Relaxed structures from a DFT study of interstitial Cu at the As core of the 30° Shockley partial in GaAs (F-43m)

They can include metastable forms and reference structures, such as a clean host or a free molecule. Learned potentials proposed many of the starting structures, and made any amorphous part.

The defect in the dipole's cell (As288CuGa288, net moment 1 μB), relaxed in r2SCAN:
577
Lattice="21.4436 -19.6645 0.9696 20.3312 19.6645 -0.8532 0 0 16.0337" pbc="T T T"
As 12.499 9.419 -0.362
Ga 28.725 10.23 -0.284
As 17.199 6.134 -0.184
As 24.154 6.123 -0.151
Ga 19.521 6.944 -0.151
Ga 26.46 6.938 -0.204
As 19.493 9.397 -0.163
As 26.429 9.39 -0.207
Ga 14.836 10.223 -0.233
Ga 21.81 10.21 -0.156
As 14.858 12.681 -0.205
As 21.916 2.852 -0.072
Ga 17.274 3.682 -0.114
Ga 24.221 3.671 -0.098
As 21.811 12.665 -0.12
Ga 17.19 13.491 -0.131
Ga 24.122 13.483 -0.146
As 24.154 15.939 -0.07
Ga 22.028 0.4 0.044
As 17.252 15.945 -0.045
Ga 19.583 16.778 -0.016
As 12.918 -0.446 0.132
Ga 15.182 0.392 0.058
Ga 26.86 -2.856 0.235
Ga 12.959 -2.909 0.283
As 31.642 -3.584 0.394
Ga 10.724 -6.266 0.477
Ga 31.623 -6.064 0.494
As 10.717 -3.853 0.482
As 8.393 -7 0.602
Ga 6.124 -2.888 0.736
Ga 33.999 -2.806 0.861
As 6.189 -0.416 0.931
Ga 3.936 0.429 0.977
As 41.218 -0.424 1.103
Ga 38.931 0.412 1.162
As 4.226 2.88 1.203
As 34.16 -0.365 1.28
Ga 6.584 3.68 1.326
As 6.64 6.141 1.365
Ga 34.488 3.746 1.506
As 34.527 6.188 1.535
Ga 8.978 6.943 1.566
Ga 11.33 10.26 1.617
As 11.436 2.816 1.7
As 32.19 2.995 1.675
As 13.693 6.134 1.724
Ga 29.909 6.997 1.672
As 29.892 9.436 1.695
Ga 13.752 3.678 1.814
Ga 27.68 3.679 1.85
As 27.623 6.134 1.791
Ga 16.023 6.949 1.806
As 16.004 9.405 1.785
As 22.962 9.388 1.844
Ga 18.33 10.216 1.839
Ga 25.272 10.2 1.807
As 25.262 12.65 1.841
As 18.439 2.856 1.913
As 25.383 2.856 1.91
Ga 20.751 3.671 1.921
As 20.682 6.123 1.862
Ga 22.995 6.936 1.853
As 18.342 12.671 1.876
Ga 20.662 13.489 1.895
As 23.22 -0.42 2.046
As 30.042 -0.408 1.953
Ga 25.52 0.404 2.008
As 20.712 15.944 1.979
Ga 23.029 16.777 1.961
As 9.528 -0.625 2.074
As 16.277 -0.418 2.109
Ga 11.709 0.383 2.098
Ga 18.575 0.406 2.064
As 18.729 -16.789 2.209
Ga 21.04 -15.957 2.176
As 21.043 -3.685 2.187
Ga 16.402 -2.871 2.213
Ga 23.355 -2.87 2.189
As 21.105 -13.502 2.251
Ga 16.497 -12.669 2.311
Ga 23.424 -12.682 2.261
As 16.502 -10.219 2.333
As 23.449 -10.226 2.287
Ga 18.81 -9.405 2.289
Ga 25.772 -9.412 2.33
As 18.789 -6.953 2.271
As 25.767 -6.956 2.304
Ga 14.153 -6.155 2.349
Ga 21.1 -6.138 2.255
As 14.107 -3.701 2.297
As 28.051 -3.677 2.282
Ga 30.372 -2.82 2.319
Ga 28.091 -6.132 2.376
Ga 32.168 0.655 2.376
As 30.448 -10.248 2.482
Ga 11.876 -9.439 2.463
As 11.86 -6.997 2.491
As 32.793 -6.93 2.534
Ga 9.547 -3.004 2.481
Ga 7.233 -6.205 2.626
As 7.246 -3.766 2.693
Ga 35.136 -6.147 2.757
As 35.19 -3.69 2.843
Ga 37.546 -2.889 2.938
Ga 7.498 0.405 2.907
As 2.829 -0.422 2.979
Ga 0.546 0.419 3.035
As 37.787 -0.436 3.148
Ga 35.505 0.366 3.245
As 7.793 2.834 3.303
As 35.616 2.854 3.46
Ga 10.167 3.599 3.619
As 10.164 6.082 3.594
Ga 33.379 6.989 3.559
As 12.496 9.412 3.649
Ga 31.084 3.847 3.689
As 31.051 6.261 3.679
Ga 12.494 6.939 3.7
Ga 28.738 10.219 3.722
As 28.842 2.861 3.841
As 17.193 6.127 3.826
Ga 26.466 6.946 3.801
As 19.491 9.394 3.845
As 26.433 9.396 3.8
Ga 14.829 10.224 3.777
As 14.848 12.686 3.806
As 14.937 2.849 3.853
As 21.921 2.853 3.934
Ga 17.259 3.673 3.896
Ga 24.222 3.67 3.909
As 24.161 6.124 3.855
Ga 19.516 6.94 3.859
Ga 21.809 10.21 3.853
As 21.815 12.665 3.888
Ga 17.18 13.49 3.883
Ga 24.128 13.484 3.862
As 24.17 15.942 3.939
Ga 22.062 0.402 4.039
Ga 28.914 0.381 3.978
As 17.233 15.945 3.976
Ga 19.562 16.776 3.997
As 19.768 -0.418 4.059
As 26.628 -0.421 4.055
Ga 15.075 0.401 4.093
As 22.183 -16.783 4.173
Ga 17.576 -15.964 4.231
Ga 24.512 -15.951 4.184
As 17.577 -3.691 4.212
As 24.531 -3.691 4.217
Ga 19.878 -2.869 4.181
As 12.761 -0.435 4.19
As 17.639 -13.506 4.297
As 24.582 -13.496 4.267
Ga 19.948 -12.683 4.263
Ga 26.914 -12.684 4.331
As 19.965 -10.227 4.289
As 26.95 -10.222 4.348
Ga 15.348 -9.412 4.349
Ga 22.28 -9.41 4.287
As 15.328 -6.964 4.336
As 22.266 -6.956 4.267
Ga 17.631 -6.143 4.277
Ga 24.585 -6.144 4.292
Ga 12.941 -2.887 4.3
Ga 26.848 -2.864 4.251
As 13.05 -10.241 4.434
As 29.297 -6.928 4.406
As 31.658 -3.581 4.398
Ga 29.282 -9.399 4.458
Ga 10.686 -6.17 4.503
Ga 31.628 -6.063 4.499
As 10.656 -3.709 4.526
As 8.389 -7 4.61
Ga 6.155 -2.908 4.738
Ga 34.039 -2.844 4.854
As 6.335 -0.441 4.892
Ga 32.254 0.65 4.859
Ga 4.039 0.42 4.97
As 41.149 -0.423 5.131
Ga 38.862 0.415 5.204
As 4.236 2.878 5.208
As 34.376 -0.431 5.275
Ga 6.582 3.692 5.28
As 6.64 6.149 5.371
Ga 34.51 3.75 5.483
As 34.535 6.189 5.541
As 32.227 2.974 5.638
Ga 8.982 6.94 5.556
Ga 11.327 10.262 5.624
As 11.386 2.785 5.708
As 13.678 6.114 5.732
Ga 29.905 7.001 5.711
As 29.892 9.436 5.717
Ga 13.724 3.65 5.815
Ga 27.672 3.682 5.828
As 27.618 6.137 5.799
Ga 16.011 6.938 5.813
As 15.998 9.396 5.79
Ga 18.326 10.208 5.846
Ga 25.272 10.196 5.816
As 30.242 -0.35 5.948
As 18.445 2.857 5.916
As 25.377 2.855 5.919
Ga 20.755 3.672 5.927
As 20.685 6.123 5.868
Ga 22.997 6.935 5.858
As 22.962 9.386 5.852
As 25.259 12.645 5.853
As 18.341 12.664 5.88
Ga 20.661 13.485 5.9
Ga 18.606 0.407 6.042
Ga 25.485 0.402 6.045
As 20.71 15.941 5.979
Ga 23.024 16.778 5.959
As 16.32 -0.424 6.063
As 23.196 -0.423 6.071
As 18.714 -16.787 6.221
Ga 21.029 -15.955 6.187
As 21.042 -3.688 6.199
Ga 16.417 -2.877 6.209
Ga 23.352 -2.873 6.2
Ga 11.62 0.374 6.244
As 21.099 -13.499 6.26
Ga 16.503 -12.668 6.316
Ga 23.418 -12.675 6.27
As 16.505 -10.219 6.344
As 23.448 -10.219 6.295
Ga 18.812 -9.406 6.299
Ga 25.774 -9.405 6.34
As 18.79 -6.954 6.283
As 25.774 -6.946 6.311
Ga 14.166 -6.166 6.345
Ga 21.1 -6.14 6.266
As 14.127 -3.713 6.281
As 28.074 -3.655 6.287
Ga 30.4 -2.782 6.318
Ga 11.883 -9.46 6.447
As 11.877 -7.024 6.447
Ga 28.102 -6.115 6.381
As 30.448 -10.251 6.487
As 32.789 -6.929 6.545
Ga 7.231 -6.218 6.637
Ga 9.526 -3.017 6.621
As 7.226 -3.778 6.723
Ga 35.13 -6.145 6.777
As 35.173 -3.687 6.879
As 2.839 -0.418 6.94
Ga 37.524 -2.877 6.959
Ga 0.558 0.422 7.006
Ga 7.335 0.429 6.977
As 9.51 -0.62 7.241
As 37.7 -0.418 7.202
Ga 35.407 0.444 7.334
As 7.752 2.852 7.294
As 35.597 2.901 7.481
Ga 10.143 3.608 7.619
As 10.152 6.088 7.597
Ga 33.376 6.982 7.568
Ga 31.086 3.726 7.676
As 31.071 6.177 7.679
Ga 12.487 6.938 7.703
As 12.494 9.411 7.654
Ga 28.727 10.219 7.732
As 28.814 2.884 7.84
As 17.199 6.133 7.831
Ga 26.46 6.935 7.812
As 26.429 9.386 7.809
Ga 14.83 10.217 7.783
As 14.854 12.677 7.811
Ga 28.999 0.44 7.913
As 14.952 2.852 7.85
As 21.919 2.851 7.943
Ga 17.266 3.683 7.897
Ga 24.223 3.671 7.918
As 24.154 6.122 7.865
Ga 19.52 6.942 7.865
As 19.491 9.395 7.854
Ga 21.808 10.207 7.86
As 21.806 12.662 7.897
Ga 17.186 13.488 7.886
Ga 24.117 13.476 7.87
As 24.136 15.931 7.946
As 26.699 -0.409 8.033
As 17.245 15.943 7.972
Ga 19.574 16.777 8.001
As 12.969 -0.458 8.134
As 19.74 -0.418 8.077
Ga 15.216 0.411 8.062
Ga 22.037 0.399 8.06
As 22.183 -16.782 8.175
Ga 17.574 -15.958 8.246
Ga 24.51 -15.95 8.184
As 17.571 -3.691 8.223
As 24.54 -3.683 8.223
Ga 19.873 -2.869 8.191
As 17.636 -13.501 8.309
As 24.581 -13.495 8.27
Ga 19.946 -12.681 8.274
Ga 26.913 -12.686 8.335
As 19.967 -10.225 8.299
Ga 22.282 -9.406 8.297
As 15.321 -6.967 8.347
As 22.271 -6.952 8.276
Ga 17.625 -6.144 8.287
Ga 24.59 -6.137 8.299
Ga 12.99 -2.921 8.296
Ga 26.859 -2.856 8.252
As 13.036 -10.237 8.447
As 26.948 -10.223 8.357
Ga 15.342 -9.418 8.358
As 29.292 -6.928 8.415
As 31.642 -3.582 8.411
Ga 29.279 -9.399 8.461
Ga 10.734 -6.313 8.486
Ga 31.622 -6.062 8.51
As 10.76 -3.902 8.488
As 8.396 -7.012 8.615
Ga 6.1 -2.904 8.743
Ga 33.999 -2.805 8.878
As 6.134 -0.429 8.906
Ga 3.894 0.443 8.994
As 41.202 -0.424 9.124
Ga 38.919 0.413 9.181
As 4.212 2.887 9.221
As 34.161 -0.364 9.298
Ga 6.574 3.689 9.283
As 6.631 6.148 9.383
Ga 34.489 3.745 9.525
As 34.528 6.186 9.557
Ga 8.972 6.95 9.555
Ga 11.328 10.26 9.63
As 11.426 2.817 9.683
As 32.19 2.994 9.693
As 13.692 6.135 9.733
Ga 29.91 6.993 9.69
As 29.894 9.431 9.713
As 9.582 -0.627 9.782
Ga 13.744 3.68 9.808
As 27.623 6.133 9.808
Ga 16.022 6.949 9.82
As 16.002 9.404 9.8
Ga 25.274 10.201 9.822
As 18.443 2.857 9.922
As 25.384 2.855 9.927
Ga 20.753 3.673 9.934
Ga 27.681 3.678 9.867
As 20.684 6.124 9.877
Ga 22.997 6.937 9.87
As 22.964 9.389 9.86
Ga 18.329 10.214 9.855
As 18.339 12.67 9.892
As 25.265 12.652 9.855
Ga 20.659 13.487 9.912
As 30.042 -0.407 9.971
Ga 25.521 0.403 10.026
As 20.704 15.942 9.995
Ga 23.018 16.773 9.976
As 16.3 -0.42 10.111
As 23.222 -0.42 10.066
Ga 11.763 0.401 10.056
Ga 18.592 0.407 10.076
As 18.721 -16.788 10.226
Ga 21.03 -15.954 10.192
As 21.045 -3.686 10.207
Ga 16.419 -2.874 10.226
Ga 23.357 -2.87 10.208
As 21.101 -13.5 10.268
Ga 16.498 -12.67 10.33
Ga 23.419 -12.679 10.277
As 23.446 -10.223 10.304
Ga 18.811 -9.406 10.308
Ga 25.769 -9.406 10.347
As 18.791 -6.954 10.291
As 25.765 -6.951 10.321
Ga 21.102 -6.138 10.273
As 14.13 -3.715 10.307
As 28.051 -3.675 10.3
Ga 30.372 -2.819 10.337
As 16.503 -10.221 10.353
Ga 14.164 -6.168 10.361
Ga 28.09 -6.129 10.392
Ga 9.558 -3.018 10.413
Ga 32.169 0.655 10.395
As 30.445 -10.243 10.492
Ga 11.882 -9.456 10.479
As 11.873 -7.017 10.502
As 32.793 -6.93 10.551
Ga 7.239 -6.206 10.634
As 7.253 -3.762 10.689
Ga 35.135 -6.147 10.774
Ga 7.499 0.404 10.786
As 35.189 -3.69 10.861
Ga 37.545 -2.889 10.957
As 2.81 -0.426 10.993
Ga 0.532 0.421 11.053
As 37.785 -0.436 11.17
Ga 35.504 0.365 11.266
As 7.798 2.828 11.273
As 35.615 2.854 11.48
Ga 10.163 3.633 11.588
As 10.159 6.105 11.588
Ga 33.379 6.99 11.581
Ga 31.084 3.847 11.708
As 31.051 6.262 11.698
Ga 12.497 6.941 11.707
As 12.497 9.413 11.663
Ga 28.738 10.222 11.738
As 14.945 2.851 11.848
As 17.196 6.129 11.84
Ga 26.467 6.947 11.818
As 26.434 9.398 11.816
Ga 14.831 10.226 11.792
As 14.848 12.687 11.823
As 21.92 2.854 11.95
As 28.842 2.861 11.859
Ga 17.268 3.675 11.905
Ga 24.222 3.671 11.926
As 24.161 6.125 11.872
Ga 19.518 6.941 11.874
As 19.493 9.395 11.861
Ga 21.81 10.21 11.869
As 21.816 12.666 11.903
Ga 17.182 13.491 11.9
Ga 24.13 13.483 11.876
As 24.172 15.941 11.947
Ga 28.913 0.381 11.997
As 17.235 15.946 11.994
Ga 19.564 16.776 12.016
As 12.793 -0.446 12.133
As 19.766 -0.417 12.081
As 26.628 -0.421 12.074
Ga 15.099 0.405 12.083
Ga 22.061 0.403 12.059
As 22.171 -16.782 12.187
Ga 24.496 -15.949 12.194
As 17.578 -3.69 12.233
As 24.531 -3.691 12.236
Ga 19.879 -2.869 12.201
Ga 17.575 -15.964 12.251
As 17.638 -13.505 12.317
As 24.577 -13.494 12.282
Ga 19.947 -12.683 12.282
Ga 26.907 -12.675 12.341
As 19.965 -10.227 12.309
Ga 22.28 -9.409 12.306
As 22.266 -6.955 12.287
Ga 17.631 -6.142 12.295
Ga 24.585 -6.143 12.311
Ga 12.958 -2.901 12.297
Ga 26.848 -2.864 12.269
As 26.946 -10.216 12.364
Ga 15.349 -9.412 12.368
As 15.328 -6.964 12.358
As 29.296 -6.927 12.423
As 31.658 -3.581 12.416
As 13.049 -10.239 12.459
Ga 29.28 -9.398 12.47
Ga 10.686 -6.171 12.491
Ga 31.628 -6.063 12.516
As 10.663 -3.702 12.474
As 8.389 -6.995 12.624
Ga 6.158 -2.913 12.736
As 6.371 -0.45 12.83
Ga 34.039 -2.844 12.872
Ga 32.253 0.65 12.878
Ga 4.062 0.413 12.952
As 41.153 -0.424 13.155
Ga 38.864 0.414 13.225
As 4.225 2.872 13.208
Ga 6.563 3.683 13.24
As 34.375 -0.432 13.295
As 6.635 6.143 13.372
Ga 34.51 3.752 13.503
Ga 8.971 6.945 13.549
As 34.535 6.191 13.562
Ga 11.329 10.261 13.638
As 11.437 2.854 13.658
As 32.227 2.975 13.656
As 13.686 6.126 13.747
Ga 29.904 7.007 13.729
As 29.891 9.443 13.734
Ga 13.817 3.669 13.847
Ga 27.672 3.684 13.845
As 27.618 6.139 13.817
Ga 16.022 6.946 13.829
As 16.003 9.403 13.807
Ga 25.272 10.198 13.833
As 18.442 2.857 13.932
As 25.377 2.856 13.936
Ga 20.754 3.671 13.943
As 20.685 6.124 13.885
Ga 22.997 6.936 13.875
As 22.963 9.388 13.869
Ga 18.331 10.212 13.862
As 25.26 12.648 13.869
As 18.346 12.668 13.897
Ga 20.667 13.488 13.916
As 30.242 -0.351 13.966
As 20.722 15.944 13.996
Ga 23.04 16.78 13.975
As 16.299 -0.421 14.083
As 23.194 -0.422 14.091
Ga 18.592 0.407 14.061
Ga 25.483 0.403 14.063
As 18.715 -16.787 14.24
Ga 21.03 -15.956 14.208
As 21.04 -3.686 14.22
Ga 16.407 -2.874 14.225
Ga 23.35 -2.872 14.22
Ga 11.665 0.291 14.167
As 21.1 -13.5 14.279
Ga 16.503 -12.666 14.336
Ga 23.418 -12.675 14.287
As 23.449 -10.22 14.314
Ga 18.811 -9.404 14.318
As 18.787 -6.952 14.304
As 25.775 -6.947 14.33
Ga 21.098 -6.138 14.285
As 14.113 -3.704 14.303
As 28.074 -3.657 14.305
Ga 30.4 -2.783 14.335
As 16.504 -10.217 14.365
Ga 25.775 -9.405 14.359
Ga 14.158 -6.158 14.362
Ga 28.102 -6.118 14.399
As 30.447 -10.248 14.501
Ga 11.876 -9.438 14.464
As 11.862 -6.996 14.464
As 32.79 -6.929 14.561
Ga 9.535 -3.035 14.558
Cu 9.584 1.549 14.55
Ga 7.23 -6.209 14.654
As 7.228 -3.768 14.728
Ga 35.131 -6.145 14.794
As 35.175 -3.687 14.896
As 2.877 -0.417 14.946
Ga 37.526 -2.877 14.977
Ga 7.334 0.343 14.957
Ga 0.586 0.419 15.019
As 37.703 -0.418 15.222
As 9.557 -0.688 15.274
As 7.699 2.873 15.279
Ga 35.408 0.444 15.353
As 35.599 2.901 15.499
As 10.155 6.138 15.61
Ga 33.372 6.992 15.585
Ga 10.241 3.699 15.673
Ga 31.085 3.728 15.693
As 31.07 6.181 15.695
Ga 12.508 6.95 15.726
Ga 28.999 0.441 15.929
As 14.962 2.843 15.892
As 28.814 2.885 15.857
As 26.699 -0.409 16.049
As 19.727 -0.416 16.097
As 22.194 -16.784 16.192
Ga 24.522 -15.954 16.2
As 17.559 -3.685 16.243
As 24.541 -3.684 16.241
Ga 19.864 -2.868 16.209
Ga 17.577 -15.959 16.265
As 17.638 -13.501 16.327
As 24.585 -13.499 16.285
Ga 19.948 -12.681 16.292
Ga 26.918 -12.695 16.347
As 19.968 -10.225 16.317
Ga 22.283 -9.407 16.315
As 22.271 -6.953 16.294
Ga 17.617 -6.139 16.305
Ga 24.591 -6.138 16.317
As 26.951 -10.231 16.373
Ga 15.337 -9.41 16.376
As 15.311 -6.958 16.367
As 29.293 -6.932 16.433
As 13.03 -10.223 16.464
Ga 29.281 -9.405 16.481
